Relaxed surfaces of Cu2BeGeS4 (I-4)

Miller indices refer to the conventional cell with roughly a = 5.2 Å, c = 10.2 Å. A slab's termination, or an adsorbate's site, needn't be the most stable one. Unless it was free, the lattice is the bulk crystal's, which may come from another functional.

A (101) slab (6 Be, 12 Cu, 6 Ge and 24 S atoms), relaxed in r2SCAN with the first 18 atoms held:
48
Lattice="6.2503 0 0 -1.909 9.4706 0 0 0 28.0287" pbc="T T F"
Cu 0.954 2.428 11.7
Cu 3.125 7.163 11.7
S -0.171 4.316 12.329
S 2 9.051 12.329
Be 4.08 3.86 12.857
Be 0 8.596 12.857
S 0.922 0.915 13.413
S 3.093 5.65 13.413
Ge 5.034 0.558 14.014
Ge 0.954 5.293 14.014
S 4.027 2.512 14.49
S -0.053 7.248 14.49
Cu 1.909 1.99 15.172
Cu 4.08 6.725 15.172
S 0.949 3.958 15.826
S 3.119 8.694 15.826
Cu 5.034 3.423 16.329
Cu 0.954 8.158 16.329
S 1.958 3.558 7.663
S 4.193 8.067 7.667
Cu 2.852 1.66 7.909
S 5.267 4.7 8.628
Be 2.54 7.696 8.686
S 1.176 9.221 8.743
Be 0.262 3.109 8.754
Ge 3.224 4.322 9.399
Ge -0.996 8.931 9.362
S -0.061 1.468 9.883
S 2.095 6.2 9.926
Cu 4.028 0.976 10.502
Cu -0.066 5.677 10.498
S 3.123 2.953 11.167
S -0.965 7.663 11.193
S 3.905 5.307 16.913
S 1.761 0.594 16.961
Be 6.029 0.128 17.502
Be 1.955 4.846 17.538
S 5.029 1.897 18.027
S 0.888 6.618 18.017
Ge 2.877 1.619 18.701
Ge 5.008 6.139 18.727
S 3.96 8.163 19.066
S 1.945 3.57 19.174
Cu -0.251 3.368 19.37
Cu 1.716 8.096 19.44
Cu -0.682 8.99 20.174
S 5.013 4.999 20.511
S 3.064 0.457 20.606

A (123) slab (6 Be, 12 Cu, 6 Ge and 24 S atoms), relaxed in r2SCAN with the first 18 atoms held:
48
Lattice="6.2503 0 0 -2.1707 11.4439 0 0 0 25.4994" pbc="T T F"
S -0.209 1.792 10.767
Be -0.262 9.435 10.901
S 0.699 11.306 11.152
Ge 2.863 7.657 11.38
S 3.989 9.595 11.58
Cu -0.262 5.878 11.859
S 0.725 7.933 12.022
Cu 2.863 4.1 12.338
S 3.871 6.123 12.682
Be -0.262 2.321 12.817
S 0.699 4.192 13.067
Ge 2.863 0.543 13.296
S 3.989 2.481 13.496
Cu 3.818 10.209 13.775
S 0.725 0.82 13.938
Cu 0.693 8.43 14.254
S 1.7 10.454 14.598
Be 3.818 6.652 14.733
Ge -1.076 10.376 7.082
S 5.004 2.66 7.315
Be 4.032 0.894 7.635
S 2.031 0.962 7.652
S 2.972 10.694 8.061
Cu 1.903 8.861 8.546
S -0.27 8.959 8.871
Cu -1.195 6.989 9.049
S 2.845 6.924 9.213
Ge 5.057 3.247 9.371
Be 1.937 5.119 9.534
S -0.078 5.208 9.624
Cu 1.866 1.45 9.844
S 2.923 3.502 10.15
Cu 2.874 11.181 10.304
S -1.481 8.534 15.006
Ge 0.771 4.781 15.239
S 1.833 6.786 15.421
Cu 3.77 2.977 15.772
S 4.818 5.064 15.795
Cu 0.555 1.407 16.242
S 1.692 3.345 16.599
Be 1.629 11.068 16.678
S 4.725 1.408 16.972
Ge -1.535 9.348 17.18
Cu 1.291 7.821 17.31
S -0.408 11.252 17.335
Cu -0.991 6.303 17.46
S 2.595 9.574 17.828
S -0.516 7.977 18.644
